Relaxed structures from a DFT study of NH3 adsorbed on Ge(100)-(2×1), with one OH and one H on each dimer, and every OH on the same side of the row

They can include metastable forms and reference structures, such as a clean host or a free molecule. Learned potentials proposed many of the starting structures, and made any amorphous part.

A slab (Ge56H27NO4), relaxed in r2SCAN+rVV10 with the first 32 atoms held:
88
Lattice="11.3135 0 0 0 11.3135 0 0 0 28" pbc="T T F"
H 3.679 0.85 5.012
H 9.329 0.845 5
H 4.81 1.982 5.005
H 10.466 1.981 5.005
H 0.845 3.673 5
H 6.507 3.678 5.011
H 1.98 4.81 5.005
H 7.639 4.811 5.005
H 3.673 6.502 5
H 9.335 6.507 5.012
H 4.809 7.638 5.005
H 10.467 7.639 5.005
H 0.85 9.335 5.012
H 6.502 9.33 5
H 1.982 10.467 5.005
H 7.637 10.466 5.005
Ge 2.828 0 5.94
Ge 8.485 0 5.94
Ge 0 2.828 5.94
Ge 5.657 2.828 5.94
Ge 2.828 5.657 5.94
Ge 8.485 5.657 5.94
Ge 0 8.485 5.94
Ge 5.657 8.485 5.94
Ge 1.414 1.414 7.354
Ge 7.071 1.414 7.354
Ge 4.243 4.243 7.354
Ge 9.899 4.243 7.354
Ge 1.414 7.071 7.354
Ge 7.071 7.071 7.354
Ge 4.243 9.899 7.354
Ge 9.899 9.899 7.354
Ge 11.294 0.023 8.762
Ge 2.805 2.849 8.76
Ge 8.512 2.813 8.758
Ge 0.011 5.634 8.76
Ge 5.637 5.68 8.761
Ge 2.853 8.472 8.76
Ge 8.463 8.504 8.762
Ge 5.673 11.285 8.759
Ge 4.234 1.403 10.087
Ge 7.086 4.256 10.089
Ge 9.89 7.064 10.097
Ge 1.423 9.909 10.094
Ge 9.903 1.42 10.25
Ge 1.403 4.237 10.248
Ge 4.246 7.078 10.249
Ge 7.065 9.893 10.252
Ge 5.69 2.799 11.417
Ge 0.026 8.463 11.435
Ge 2.817 0.016 11.49
Ge 8.472 5.671 11.496
Ge 11.305 2.834 11.726
Ge 2.819 5.661 11.681
Ge 5.658 8.481 11.726
Ge 8.489 11.31 11.688
Ge 4.33 4.158 12.906
Ge 9.978 9.803 12.942
Ge 7.014 1.482 13.003
Ge 9.822 4.327 13.031
Ge 1.345 7.133 13.014
Ge 4.163 9.972 13.019
Ge 1.467 1.354 13.067
Ge 7.138 7.016 13.079
Ge 3.409 2.333 14.221
Ge 6.156 5.08 14.233
Ge 5.15 0.521 14.262
Ge 7.966 3.337 14.28
Ge 10.802 6.181 14.291
Ge 9.053 7.987 14.29
Ge 2.303 8.996 14.275
Ge 0.498 10.75 14.252
H 5.513 0.18 15.72
H 8.311 2.962 15.73
H 11.192 5.808 15.729
H 2.674 8.625 15.723
O 3.195 3.082 15.856
O 5.554 5.468 15.895
O 8.777 8.607 15.928
O 11.306 11.19 15.918
H 5.497 8.916 15.971
H 4.84 4.857 16.129
H 7.806 8.525 16.171
H 10.604 10.595 16.215
H 5.813 7.38 16.449
H 2.722 2.51 16.47
N 6.122 8.349 16.535
H 5.974 8.63 17.498
